Relaxed structures from a DFT study of an adlayer of atomic Al on Rh(211)

They can include metastable forms and reference structures, such as a clean host or a free molecule. Learned potentials proposed many of the starting structures, and made any amorphous part.

A slab (AlRh72), relaxed in rev-vdW-DF2 with the first 36 atoms held:
73
Lattice="10.4379 0 0 -2.0876 10.227 0 0 0 25" pbc="T T F"
Rh 9.394 0.852 6
Rh 7.307 2.557 6
Rh 5.219 4.261 6
Rh 3.131 5.966 6
Rh 1.044 7.67 6
Rh -1.044 9.375 6
Rh 3.479 0 6.778
Rh 1.392 1.704 6.778
Rh -0.696 3.409 6.778
Rh 7.654 5.114 6.778
Rh 5.567 6.818 6.778
Rh 3.479 8.523 6.778
Rh 5.915 0.852 7.556
Rh 3.827 2.557 7.556
Rh 1.74 4.261 7.556
Rh -0.348 5.966 7.556
Rh 8.002 7.67 7.556
Rh 5.915 9.375 7.556
Rh 0 0 8.334
Rh 8.35 1.704 8.334
Rh 6.263 3.409 8.334
Rh 4.175 5.114 8.334
Rh 2.088 6.818 8.334
Rh 0 8.523 8.334
Rh 2.436 0.852 9.112
Rh 0.348 2.557 9.112
Rh 8.698 4.261 9.112
Rh 6.611 5.966 9.112
Rh 4.523 7.67 9.112
Rh 2.436 9.375 9.112
Rh 6.959 0 9.89
Rh 4.871 1.704 9.89
Rh 2.783 3.409 9.89
Rh 0.696 5.114 9.89
Rh -1.392 6.818 9.89
Rh 6.959 8.523 9.89
Rh 9.375 0.845 10.632
Rh 1.041 7.65 10.632
Rh -1.054 9.362 10.647
Rh 7.291 2.545 10.657
Rh 5.21 4.251 10.653
Rh 3.123 5.948 10.657
Rh 1.376 1.676 11.41
Rh 9.724 3.383 11.398
Rh 7.636 5.091 11.403
Rh 5.549 6.795 11.403
Rh 3.458 8.5 11.398
Rh 1.367 10.206 11.41
Rh 5.909 0.85 12.178
Rh 3.821 2.549 12.179
Rh 1.739 4.256 12.178
Rh -0.35 5.966 12.181
Rh 8 7.667 12.19
Rh 5.916 9.373 12.181
Rh 10.404 0.034 12.998
Rh 8.34 1.709 13.034
Rh 6.255 3.407 13.045
Rh 4.175 5.106 13.045
Rh 2.095 6.809 13.034
Rh 0.04 8.496 12.998
Rh 0.338 2.564 13.706
Rh 8.686 4.245 13.696
Rh 6.609 5.963 13.711
Rh 4.509 7.655 13.696
Rh 2.445 9.367 13.706
Rh 2.414 0.826 13.791
Rh 4.839 1.657 14.42
Rh 2.744 3.368 14.42
Rh 0.661 5.077 14.418
Rh 9.033 6.784 14.446
Rh 6.928 8.502 14.446
Rh 4.842 10.186 14.418
Al -1.131 9.268 15.037

A slab (AlRh72), relaxed in rev-vdW-DF2 with the first 36 atoms held:
73
Lattice="10.4379 0 0 -2.0876 10.227 0 0 0 25" pbc="T T F"
Rh 9.394 0.852 6
Rh 7.307 2.557 6
Rh 5.219 4.261 6
Rh 3.131 5.966 6
Rh 1.044 7.67 6
Rh -1.044 9.375 6
Rh 3.479 0 6.778
Rh 1.392 1.704 6.778
Rh -0.696 3.409 6.778
Rh 7.654 5.114 6.778
Rh 5.567 6.818 6.778
Rh 3.479 8.523 6.778
Rh 5.915 0.852 7.556
Rh 3.827 2.557 7.556
Rh 1.74 4.261 7.556
Rh -0.348 5.966 7.556
Rh 8.002 7.67 7.556
Rh 5.915 9.375 7.556
Rh 0 0 8.334
Rh 8.35 1.704 8.334
Rh 6.263 3.409 8.334
Rh 4.175 5.114 8.334
Rh 2.088 6.818 8.334
Rh 0 8.523 8.334
Rh 2.436 0.852 9.112
Rh 0.348 2.557 9.112
Rh 8.698 4.261 9.112
Rh 6.611 5.966 9.112
Rh 4.523 7.67 9.112
Rh 2.436 9.375 9.112
Rh 6.959 0 9.89
Rh 4.871 1.704 9.89
Rh 2.783 3.409 9.89
Rh 0.696 5.114 9.89
Rh -1.392 6.818 9.89
Rh 6.959 8.523 9.89
Rh 7.314 2.534 10.625
Rh 5.195 4.265 10.625
Rh 9.385 0.837 10.659
Rh 3.118 5.954 10.659
Rh 1.036 7.662 10.655
Rh -1.051 9.365 10.655
Rh 1.371 1.683 11.402
Rh 9.714 3.39 11.419
Rh 7.64 5.096 11.406
Rh 5.554 6.786 11.419
Rh 3.462 8.498 11.402
Rh 1.371 10.202 11.402
Rh 5.909 0.841 12.18
Rh 3.818 2.549 12.18
Rh 1.734 4.262 12.18
Rh -0.356 5.966 12.179
Rh 8.005 7.662 12.179
Rh 5.916 9.37 12.18
Rh 6.237 3.378 12.866
Rh 8.36 1.693 13.047
Rh 4.162 5.121 13.047
Rh 2.082 6.819 13.041
Rh -2.085 10.221 13.041
Rh -0.003 8.518 13.06
Rh 2.444 0.847 13.709
Rh 0.352 2.543 13.704
Rh 4.509 7.672 13.704
Rh 2.429 9.383 13.709
Rh 8.683 4.233 13.778
Rh 6.587 5.944 13.778
Rh 2.76 3.38 14.425
Rh 0.664 5.066 14.417
Rh 9.015 6.78 14.429
Rh 6.919 8.481 14.417
Rh 4.847 10.198 14.425
Rh 4.914 1.757 14.459
Al 6.526 3.72 15.179

A slab (Al4Rh72), relaxed in rev-vdW-DF2 with the first 36 atoms held:
76
Lattice="10.4379 0 0 -2.0876 10.227 0 0 0 25" pbc="T T F"
Rh 9.394 0.852 6
Rh 7.307 2.557 6
Rh 5.219 4.261 6
Rh 3.131 5.966 6
Rh 1.044 7.67 6
Rh -1.044 9.375 6
Rh 3.479 0 6.778
Rh 1.392 1.704 6.778
Rh -0.696 3.409 6.778
Rh 7.654 5.114 6.778
Rh 5.567 6.818 6.778
Rh 3.479 8.523 6.778
Rh 5.915 0.852 7.556
Rh 3.827 2.557 7.556
Rh 1.74 4.261 7.556
Rh -0.348 5.966 7.556
Rh 8.002 7.67 7.556
Rh 5.915 9.375 7.556
Rh 0 0 8.334
Rh 8.35 1.704 8.334
Rh 6.263 3.409 8.334
Rh 4.175 5.114 8.334
Rh 2.088 6.818 8.334
Rh 0 8.523 8.334
Rh 2.436 0.852 9.112
Rh 0.348 2.557 9.112
Rh 8.698 4.261 9.112
Rh 6.611 5.966 9.112
Rh 4.523 7.67 9.112
Rh 2.436 9.375 9.112
Rh 6.959 0 9.89
Rh 4.871 1.704 9.89
Rh 2.783 3.409 9.89
Rh 0.696 5.114 9.89
Rh -1.392 6.818 9.89
Rh 6.959 8.523 9.89
Rh 9.389 0.845 10.635
Rh 7.304 2.542 10.606
Rh 5.218 4.24 10.62
Rh 3.124 5.957 10.608
Rh 1.023 7.665 10.62
Rh -1.058 9.369 10.606
Rh 1.374 1.688 11.432
Rh 9.729 3.388 11.432
Rh 7.633 5.097 11.432
Rh 5.548 6.8 11.441
Rh 3.466 8.5 11.441
Rh 1.38 10.202 11.432
Rh 5.919 0.843 12.185
Rh 3.822 2.554 12.199
Rh 1.733 4.253 12.209
Rh -0.35 5.96 12.199
Rh 7.993 7.672 12.185
Rh 5.913 9.372 12.188
Rh 8.332 1.722 12.995
Rh 6.292 3.377 12.965
Rh 4.18 5.111 12.95
Rh 2.084 6.822 12.95
Rh -0.037 8.545 12.965
Rh -2.066 10.212 12.995
Rh 2.443 0.859 13.744
Rh 8.704 4.27 13.744
Rh 0.332 2.537 13.811
Rh 6.579 5.915 13.828
Rh 4.512 7.657 13.846
Rh 2.393 9.334 13.828
Rh 4.866 1.658 14.448
Rh 9.002 6.803 14.448
Rh 2.813 3.422 14.517
Rh 0.703 5.145 14.517
Rh 6.942 8.491 14.456
Rh 4.844 10.204 14.456
Al 9.311 0.75 15.053
Al 5.25 4.076 15.071
Al 3.075 5.896 15.075
Al 0.856 7.663 15.071

A slab (Al4Rh72), relaxed in rev-vdW-DF2 with the first 36 atoms held:
76
Lattice="10.4379 0 0 -2.0876 10.227 0 0 0 25" pbc="T T F"
Rh 9.394 0.852 6
Rh 7.307 2.557 6
Rh 5.219 4.261 6
Rh 3.131 5.966 6
Rh 1.044 7.67 6
Rh -1.044 9.375 6
Rh 3.479 0 6.778
Rh 1.392 1.704 6.778
Rh -0.696 3.409 6.778
Rh 7.654 5.114 6.778
Rh 5.567 6.818 6.778
Rh 3.479 8.523 6.778
Rh 5.915 0.852 7.556
Rh 3.827 2.557 7.556
Rh 1.74 4.261 7.556
Rh -0.348 5.966 7.556
Rh 8.002 7.67 7.556
Rh 5.915 9.375 7.556
Rh 0 0 8.334
Rh 8.35 1.704 8.334
Rh 6.263 3.409 8.334
Rh 4.175 5.114 8.334
Rh 2.088 6.818 8.334
Rh 0 8.523 8.334
Rh 2.436 0.852 9.112
Rh 0.348 2.557 9.112
Rh 8.698 4.261 9.112
Rh 6.611 5.966 9.112
Rh 4.523 7.67 9.112
Rh 2.436 9.375 9.112
Rh 6.959 0 9.89
Rh 4.871 1.704 9.89
Rh 2.783 3.409 9.89
Rh 0.696 5.114 9.89
Rh -1.392 6.818 9.89
Rh 6.959 8.523 9.89
Rh 9.382 0.837 10.605
Rh 7.305 2.545 10.619
Rh 5.207 4.257 10.62
Rh 3.119 5.95 10.604
Rh 1.042 7.658 10.619
Rh -1.055 9.37 10.619
Rh 1.381 1.679 11.43
Rh 9.719 3.393 11.431
Rh 7.64 5.096 11.442
Rh 5.556 6.793 11.431
Rh 3.457 8.507 11.431
Rh 1.377 10.209 11.442
Rh 5.904 0.852 12.196
Rh 3.829 2.546 12.196
Rh 1.736 4.257 12.193
Rh -0.359 5.966 12.196
Rh 8.004 7.659 12.196
Rh 5.911 9.371 12.192
Rh 10.413 0.014 12.97
Rh 8.369 1.683 12.969
Rh 6.269 3.416 12.966
Rh 4.15 5.127 12.97
Rh 2.106 6.796 12.969
Rh 0.005 8.53 12.966
Rh 0.332 2.536 13.73
Rh 4.507 7.649 13.73
Rh 2.412 0.845 13.835
Rh 8.695 4.237 13.835
Rh 6.587 5.958 13.835
Rh 2.433 9.35 13.835
Rh 4.885 1.722 14.517
Rh 2.75 3.397 14.455
Rh 0.691 5.079 14.455
Rh -1.378 6.835 14.517
Rh 6.926 8.511 14.455
Rh 4.866 10.192 14.456
Al 7.316 2.403 15.064
Al 5.07 4.24 15.063
Al 1.053 7.519 15.063
Al -1.195 9.353 15.063

A slab (Al4Rh72), relaxed in rev-vdW-DF2 with the first 36 atoms held:
76
Lattice="10.4379 0 0 -2.0876 10.227 0 0 0 25" pbc="T T F"
Rh 9.394 0.852 6
Rh 7.307 2.557 6
Rh 5.219 4.261 6
Rh 3.131 5.966 6
Rh 1.044 7.67 6
Rh -1.044 9.375 6
Rh 3.479 0 6.778
Rh 1.392 1.704 6.778
Rh -0.696 3.409 6.778
Rh 7.654 5.114 6.778
Rh 5.567 6.818 6.778
Rh 3.479 8.523 6.778
Rh 5.915 0.852 7.556
Rh 3.827 2.557 7.556
Rh 1.74 4.261 7.556
Rh -0.348 5.966 7.556
Rh 8.002 7.67 7.556
Rh 5.915 9.375 7.556
Rh 0 0 8.334
Rh 8.35 1.704 8.334
Rh 6.263 3.409 8.334
Rh 4.175 5.114 8.334
Rh 2.088 6.818 8.334
Rh 0 8.523 8.334
Rh 2.436 0.852 9.112
Rh 0.348 2.557 9.112
Rh 8.698 4.261 9.112
Rh 6.611 5.966 9.112
Rh 4.523 7.67 9.112
Rh 2.436 9.375 9.112
Rh 6.959 0 9.89
Rh 4.871 1.704 9.89
Rh 2.783 3.409 9.89
Rh 0.696 5.114 9.89
Rh -1.392 6.818 9.89
Rh 6.959 8.523 9.89
Rh 9.375 0.853 10.62
Rh 7.312 2.538 10.62
Rh 5.225 4.244 10.616
Rh 3.125 5.949 10.606
Rh 1.029 7.66 10.606
Rh -1.062 9.377 10.616
Rh 1.384 1.679 11.431
Rh 9.726 3.39 11.426
Rh 7.631 5.101 11.431
Rh 5.549 6.8 11.442
Rh 3.46 8.499 11.436
Rh 1.378 10.205 11.442
Rh 5.915 0.848 12.178
Rh 3.824 2.546 12.194
Rh 1.74 4.254 12.208
Rh -0.355 5.964 12.208
Rh 7.992 7.665 12.194
Rh 5.911 9.374 12.178
Rh 4.193 5.102 12.95
Rh 2.084 6.814 12.932
Rh -0.015 8.538 12.95
Rh 10.394 0.029 12.971
Rh 8.348 1.702 13.039
Rh 6.3 3.372 12.971
Rh 0.344 2.562 13.73
Rh 8.704 4.258 13.73
Rh 2.405 0.834 13.837
Rh 6.599 5.932 13.838
Rh 4.486 7.642 13.83
Rh 2.416 9.332 13.83
Rh 4.859 1.648 14.445
Rh 6.905 8.499 14.445
Rh 4.838 10.187 14.427
Rh 2.815 3.41 14.512
Rh 0.716 5.138 14.511
Rh -1.397 6.849 14.512
Al 5.265 4.067 15.068
Al 3.094 5.867 15.077
Al 0.954 7.614 15.077
Al -1.243 9.381 15.068

A slab (Al6Rh72), relaxed in rev-vdW-DF2 with the first 36 atoms held:
78
Lattice="10.4379 0 0 -2.0876 10.227 0 0 0 25" pbc="T T F"
Rh 9.394 0.852 6
Rh 7.307 2.557 6
Rh 5.219 4.261 6
Rh 3.131 5.966 6
Rh 1.044 7.67 6
Rh -1.044 9.375 6
Rh 3.479 0 6.778
Rh 1.392 1.704 6.778
Rh -0.696 3.409 6.778
Rh 7.654 5.114 6.778
Rh 5.567 6.818 6.778
Rh 3.479 8.523 6.778
Rh 5.915 0.852 7.556
Rh 3.827 2.557 7.556
Rh 1.74 4.261 7.556
Rh -0.348 5.966 7.556
Rh 8.002 7.67 7.556
Rh 5.915 9.375 7.556
Rh 0 0 8.334
Rh 8.35 1.704 8.334
Rh 6.263 3.409 8.334
Rh 4.175 5.114 8.334
Rh 2.088 6.818 8.334
Rh 0 8.523 8.334
Rh 2.436 0.852 9.112
Rh 0.348 2.557 9.112
Rh 8.698 4.261 9.112
Rh 6.611 5.966 9.112
Rh 4.523 7.67 9.112
Rh 2.436 9.375 9.112
Rh 6.959 0 9.89
Rh 4.871 1.704 9.89
Rh 2.783 3.409 9.89
Rh 0.696 5.114 9.89
Rh -1.392 6.818 9.89
Rh 6.959 8.523 9.89
Rh 9.389 0.845 10.597
Rh 7.301 2.55 10.597
Rh 5.213 4.254 10.597
Rh 3.126 5.959 10.597
Rh 1.038 7.663 10.597
Rh -1.049 9.368 10.597
Rh 1.378 1.687 11.456
Rh 9.728 3.392 11.456
Rh 7.641 5.096 11.455
Rh 5.553 6.801 11.456
Rh 3.466 8.505 11.455
Rh 1.378 10.21 11.455
Rh 5.911 0.847 12.2
Rh 3.823 2.551 12.2
Rh 1.736 4.256 12.2
Rh -0.352 5.96 12.2
Rh 7.998 7.665 12.2
Rh 5.911 9.37 12.2
Rh 0 0 12.94
Rh 8.351 1.704 12.94
Rh 6.263 3.409 12.94
Rh 4.175 5.113 12.941
Rh 2.087 6.818 12.94
Rh 0 8.522 12.94
Rh 2.417 0.829 13.844
Rh 0.329 2.533 13.845
Rh 8.679 4.237 13.845
Rh 6.592 5.942 13.845
Rh 4.504 7.647 13.845
Rh 2.416 9.351 13.845
Rh 6.963 0.005 14.509
Rh 4.875 1.709 14.509
Rh 2.787 3.413 14.508
Rh 0.7 5.118 14.509
Rh -1.387 6.822 14.509
Rh 6.962 8.527 14.509
Al 9.328 0.771 15.085
Al 7.241 2.476 15.085
Al 5.153 4.179 15.085
Al 3.066 5.885 15.084
Al 0.978 7.59 15.085
Al -1.111 9.293 15.085

A slab (Al6Rh72), relaxed in rev-vdW-DF2 with the first 36 atoms held:
78
Lattice="10.4379 0 0 -2.0876 10.227 0 0 0 25" pbc="T T F"
Rh 9.394 0.852 6
Rh 7.307 2.557 6
Rh 5.219 4.261 6
Rh 3.131 5.966 6
Rh 1.044 7.67 6
Rh -1.044 9.375 6
Rh 3.479 0 6.778
Rh 1.392 1.704 6.778
Rh -0.696 3.409 6.778
Rh 7.654 5.114 6.778
Rh 5.567 6.818 6.778
Rh 3.479 8.523 6.778
Rh 5.915 0.852 7.556
Rh 3.827 2.557 7.556
Rh 1.74 4.261 7.556
Rh -0.348 5.966 7.556
Rh 8.002 7.67 7.556
Rh 5.915 9.375 7.556
Rh 0 0 8.334
Rh 8.35 1.704 8.334
Rh 6.263 3.409 8.334
Rh 4.175 5.114 8.334
Rh 2.088 6.818 8.334
Rh 0 8.523 8.334
Rh 2.436 0.852 9.112
Rh 0.348 2.557 9.112
Rh 8.698 4.261 9.112
Rh 6.611 5.966 9.112
Rh 4.523 7.67 9.112
Rh 2.436 9.375 9.112
Rh 6.959 0 9.89
Rh 4.871 1.704 9.89
Rh 2.783 3.409 9.89
Rh 0.696 5.114 9.89
Rh -1.392 6.818 9.89
Rh 6.959 8.523 9.89
Rh 9.38 0.854 10.613
Rh 7.297 2.544 10.598
Rh 5.222 4.245 10.615
Rh 3.129 5.952 10.606
Rh 1.031 7.655 10.605
Rh -1.053 9.37 10.602
Rh 9.718 3.398 11.412
Rh 7.633 5.102 11.437
Rh 5.557 6.81 11.442
Rh 3.465 8.499 11.445
Rh 1.383 10.195 11.429
Rh 1.38 1.686 11.453
Rh 5.911 0.852 12.182
Rh 3.817 2.547 12.207
Rh 1.741 4.244 12.22
Rh -0.348 5.956 12.216
Rh 7.994 7.67 12.205
Rh 5.915 9.372 12.189
Rh 4.199 5.114 12.943
Rh 2.092 6.806 12.938
Rh 10.422 0.004 12.955
Rh 8.323 1.727 12.977
Rh 6.288 3.383 12.963
Rh -0.011 8.53 12.95
Rh 8.699 4.275 13.738
Rh 0.287 2.554 13.823
Rh 6.597 5.938 13.839
Rh 2.406 9.327 13.836
Rh 2.44 0.806 13.856
Rh 4.505 7.651 13.851
Rh 4.831 10.2 14.447
Rh 4.892 1.654 14.462
Rh 0.715 5.143 14.54
Rh -1.391 6.84 14.518
Rh 6.94 8.539 14.502
Rh 2.84 3.417 14.573
Al 9.197 0.847 15.102
Al 5.285 4.079 15.072
Al 3.109 5.873 15.079
Al 0.977 7.589 15.084
Al -1.159 9.31 15.12
Al 1.422 1.834 15.855

A slab (Al8Rh72), relaxed in rev-vdW-DF2 with the first 36 atoms held:
80
Lattice="10.4379 0 0 -2.0876 10.227 0 0 0 25" pbc="T T F"
Rh 9.394 0.852 6
Rh 7.307 2.557 6
Rh 5.219 4.261 6
Rh 3.131 5.966 6
Rh 1.044 7.67 6
Rh -1.044 9.375 6
Rh 3.479 0 6.778
Rh 1.392 1.704 6.778
Rh -0.696 3.409 6.778
Rh 7.654 5.114 6.778
Rh 5.567 6.818 6.778
Rh 3.479 8.523 6.778
Rh 5.915 0.852 7.556
Rh 3.827 2.557 7.556
Rh 1.74 4.261 7.556
Rh -0.348 5.966 7.556
Rh 8.002 7.67 7.556
Rh 5.915 9.375 7.556
Rh 0 0 8.334
Rh 8.35 1.704 8.334
Rh 6.263 3.409 8.334
Rh 4.175 5.114 8.334
Rh 2.088 6.818 8.334
Rh 0 8.523 8.334
Rh 2.436 0.852 9.112
Rh 0.348 2.557 9.112
Rh 8.698 4.261 9.112
Rh 6.611 5.966 9.112
Rh 4.523 7.67 9.112
Rh 2.436 9.375 9.112
Rh 6.959 0 9.89
Rh 4.871 1.704 9.89
Rh 2.783 3.409 9.89
Rh 0.696 5.114 9.89
Rh -1.392 6.818 9.89
Rh 6.959 8.523 9.89
Rh 9.387 0.845 10.599
Rh 7.299 2.544 10.601
Rh 5.208 4.251 10.601
Rh 3.126 5.957 10.599
Rh 1.036 7.661 10.598
Rh -1.052 9.365 10.598
Rh 9.721 3.408 11.422
Rh 7.64 5.095 11.446
Rh 5.57 6.797 11.422
Rh 1.373 10.204 11.404
Rh 1.375 1.688 11.452
Rh 3.467 8.503 11.452
Rh 5.904 0.843 12.22
Rh 3.82 2.545 12.22
Rh 1.736 4.252 12.215
Rh -0.347 5.961 12.203
Rh 7.997 7.67 12.203
Rh 5.906 9.369 12.215
Rh 8.363 1.717 12.938
Rh 6.261 3.406 12.936
Rh 4.185 5.129 12.938
Rh 2.081 6.807 12.946
Rh 8.341 10.218 12.946
Rh 0.005 8.529 12.962
Rh 2.431 0.815 13.818
Rh 0.3 2.545 13.839
Rh 8.679 4.247 13.836
Rh 6.6 5.944 13.836
Rh 4.521 7.621 13.839
Rh 2.4 9.363 13.818
Rh 0.687 5.13 14.519
Rh -1.389 6.822 14.516
Rh 6.976 8.517 14.519
Rh 6.986 0.023 14.573
Rh 4.894 1.733 14.553
Rh 2.8 3.441 14.573
Al 9.331 0.76 15.125
Al 7.25 2.493 15.08
Al 5.168 4.193 15.08
Al 3.054 5.885 15.125
Al 0.972 7.575 15.123
Al -1.122 9.285 15.123
Al 1.482 1.799 15.865
Al 3.554 8.629 15.865

A slab (Al8Rh72), relaxed in rev-vdW-DF2 with the first 36 atoms held:
80
Lattice="10.4379 0 0 -2.0876 10.227 0 0 0 25" pbc="T T F"
Rh 9.394 0.852 6
Rh 7.307 2.557 6
Rh 5.219 4.261 6
Rh 3.131 5.966 6
Rh 1.044 7.67 6
Rh -1.044 9.375 6
Rh 3.479 0 6.778
Rh 1.392 1.704 6.778
Rh -0.696 3.409 6.778
Rh 7.654 5.114 6.778
Rh 5.567 6.818 6.778
Rh 3.479 8.523 6.778
Rh 5.915 0.852 7.556
Rh 3.827 2.557 7.556
Rh 1.74 4.261 7.556
Rh -0.348 5.966 7.556
Rh 8.002 7.67 7.556
Rh 5.915 9.375 7.556
Rh 0 0 8.334
Rh 8.35 1.704 8.334
Rh 6.263 3.409 8.334
Rh 4.175 5.114 8.334
Rh 2.088 6.818 8.334
Rh 0 8.523 8.334
Rh 2.436 0.852 9.112
Rh 0.348 2.557 9.112
Rh 8.698 4.261 9.112
Rh 6.611 5.966 9.112
Rh 4.523 7.67 9.112
Rh 2.436 9.375 9.112
Rh 6.959 0 9.89
Rh 4.871 1.704 9.89
Rh 2.783 3.409 9.89
Rh 0.696 5.114 9.89
Rh -1.392 6.818 9.89
Rh 6.959 8.523 9.89
Rh 9.389 0.844 10.601
Rh 7.296 2.544 10.602
Rh 5.212 4.255 10.601
Rh 3.126 5.957 10.601
Rh 1.033 7.657 10.602
Rh -1.051 9.368 10.601
Rh 1.385 1.696 11.447
Rh 9.716 3.397 11.426
Rh 7.648 5.085 11.426
Rh 5.56 6.809 11.448
Rh 3.453 8.511 11.426
Rh 1.386 10.199 11.426
Rh 5.91 0.846 12.212
Rh 3.821 2.551 12.214
Rh 1.735 4.254 12.214
Rh -0.353 5.96 12.212
Rh 7.997 7.664 12.214
Rh 5.91 9.368 12.214
Rh 0.003 0.004 12.938
Rh 4.178 5.117 12.938
Rh 8.355 1.706 12.951
Rh 6.263 3.414 12.951
Rh 2.093 6.819 12.951
Rh 0.001 8.528 12.951
Rh 2.434 0.807 13.835
Rh 0.304 2.546 13.835
Rh 8.689 4.25 13.824
Rh 6.609 5.92 13.835
Rh 4.479 7.659 13.835
Rh 2.426 9.363 13.824
Rh 6.966 0.024 14.535
Rh 4.893 1.716 14.535
Rh 0.703 5.137 14.535
Rh -1.37 6.83 14.535
Rh 2.799 3.428 14.554
Rh 6.975 8.541 14.554
Al 9.325 0.768 15.127
Al 7.248 2.485 15.084
Al 5.15 4.177 15.127
Al 3.064 5.883 15.127
Al 0.985 7.598 15.084
Al -1.111 9.292 15.127
Al 1.477 1.807 15.868
Al 5.653 6.924 15.87

A slab (Al8Rh72), relaxed in rev-vdW-DF2 with the first 36 atoms held:
80
Lattice="10.4379 0 0 -2.0876 10.227 0 0 0 25" pbc="T T F"
Rh 9.394 0.852 6
Rh 7.307 2.557 6
Rh 5.219 4.261 6
Rh 3.131 5.966 6
Rh 1.044 7.67 6
Rh -1.044 9.375 6
Rh 3.479 0 6.778
Rh 1.392 1.704 6.778
Rh -0.696 3.409 6.778
Rh 7.654 5.114 6.778
Rh 5.567 6.818 6.778
Rh 3.479 8.523 6.778
Rh 5.915 0.852 7.556
Rh 3.827 2.557 7.556
Rh 1.74 4.261 7.556
Rh -0.348 5.966 7.556
Rh 8.002 7.67 7.556
Rh 5.915 9.375 7.556
Rh 0 0 8.334
Rh 8.35 1.704 8.334
Rh 6.263 3.409 8.334
Rh 4.175 5.114 8.334
Rh 2.088 6.818 8.334
Rh 0 8.523 8.334
Rh 2.436 0.852 9.112
Rh 0.348 2.557 9.112
Rh 8.698 4.261 9.112
Rh 6.611 5.966 9.112
Rh 4.523 7.67 9.112
Rh 2.436 9.375 9.112
Rh 6.959 0 9.89
Rh 4.871 1.704 9.89
Rh 2.783 3.409 9.89
Rh 0.696 5.114 9.89
Rh -1.392 6.818 9.89
Rh 6.959 8.523 9.89
Rh 9.389 0.846 10.596
Rh 7.301 2.547 10.6
Rh 5.209 4.249 10.601
Rh 3.122 5.954 10.601
Rh 1.034 7.658 10.601
Rh -1.052 9.367 10.6
Rh 1.39 1.676 11.431
Rh 9.715 3.401 11.431
Rh 7.623 5.102 11.429
Rh 5.557 6.81 11.441
Rh 3.473 8.511 11.441
Rh 1.387 10.194 11.429
Rh 5.907 0.852 12.206
Rh 3.815 2.548 12.218
Rh 1.732 4.252 12.23
Rh -0.354 5.952 12.218
Rh 8.003 7.663 12.206
Rh 5.914 9.374 12.198
Rh 4.183 5.125 12.928
Rh 2.098 6.828 12.928
Rh 8.347 1.696 12.956
Rh 6.263 3.409 12.95
Rh 0 8.522 12.95
Rh 8.343 10.222 12.956
Rh 2.434 0.805 13.823
Rh 0.327 2.531 13.803
Rh 8.652 4.25 13.823
Rh 6.589 5.947 13.836
Rh 4.503 7.645 13.85
Rh 2.422 9.35 13.836
Rh 4.902 1.708 14.537
Rh -1.395 6.849 14.537
Rh 6.947 8.515 14.504
Rh 4.866 10.214 14.504
Rh 2.823 3.429 14.587
Rh 0.708 5.156 14.587
Al 9.295 0.731 15.142
Al 7.236 2.457 15.129
Al 5.167 4.192 15.083
Al 3.08 5.902 15.078
Al 0.987 7.605 15.083
Al -1.127 9.285 15.129
Al 1.556 1.751 15.9
Al -0.683 3.579 15.9

A slab (Al8Rh72), relaxed in rev-vdW-DF2 with the first 36 atoms held:
80
Lattice="10.4379 0 0 -2.0876 10.227 0 0 0 25" pbc="T T F"
Rh 9.394 0.852 6
Rh 7.307 2.557 6
Rh 5.219 4.261 6
Rh 3.131 5.966 6
Rh 1.044 7.67 6
Rh -1.044 9.375 6
Rh 3.479 0 6.778
Rh 1.392 1.704 6.778
Rh -0.696 3.409 6.778
Rh 7.654 5.114 6.778
Rh 5.567 6.818 6.778
Rh 3.479 8.523 6.778
Rh 5.915 0.852 7.556
Rh 3.827 2.557 7.556
Rh 1.74 4.261 7.556
Rh -0.348 5.966 7.556
Rh 8.002 7.67 7.556
Rh 5.915 9.375 7.556
Rh 0 0 8.334
Rh 8.35 1.704 8.334
Rh 6.263 3.409 8.334
Rh 4.175 5.114 8.334
Rh 2.088 6.818 8.334
Rh 0 8.523 8.334
Rh 2.436 0.852 9.112
Rh 0.348 2.557 9.112
Rh 8.698 4.261 9.112
Rh 6.611 5.966 9.112
Rh 4.523 7.67 9.112
Rh 2.436 9.375 9.112
Rh 6.959 0 9.89
Rh 4.871 1.704 9.89
Rh 2.783 3.409 9.89
Rh 0.696 5.114 9.89
Rh -1.392 6.818 9.89
Rh 6.959 8.523 9.89
Rh 9.388 0.843 10.595
Rh 7.301 2.549 10.598
Rh 5.209 4.253 10.597
Rh 3.124 5.954 10.602
Rh 1.034 7.66 10.602
Rh -1.05 9.367 10.598
Rh 9.725 3.397 11.412
Rh 7.63 5.108 11.445
Rh 5.556 6.808 11.446
Rh 3.47 8.507 11.448
Rh 1.392 10.206 11.425
Rh 1.378 1.682 11.451
Rh 5.906 0.849 12.203
Rh 3.815 2.549 12.217
Rh 1.723 4.254 12.231
Rh -0.352 5.956 12.221
Rh 8.002 7.657 12.212
Rh 5.913 9.373 12.198
Rh 6.25 3.405 12.943
Rh 4.181 5.125 12.93
Rh 2.089 6.821 12.936
Rh 0.011 8.533 12.939
Rh 8.344 10.213 12.949
Rh 8.354 1.696 12.957
Rh 2.439 0.806 13.839
Rh 0.317 2.536 13.811
Rh 8.65 4.203 13.763
Rh 4.507 7.655 13.848
Rh 2.425 9.351 13.843
Rh 6.581 5.947 13.861
Rh 6.963 0.005 14.514
Rh 4.903 1.708 14.532
Rh 6.941 8.53 14.503
Rh 2.822 3.424 14.573
Rh 0.733 5.125 14.619
Rh -1.405 6.894 14.577
Al 9.317 0.752 15.129
Al 7.247 2.485 15.111
Al 5.163 4.187 15.093
Al 3.094 5.907 15.085
Al 0.981 7.59 15.064
Al -1.115 9.316 15.131
Al 1.46 1.823 15.867
Al 9.097 4.901 15.997
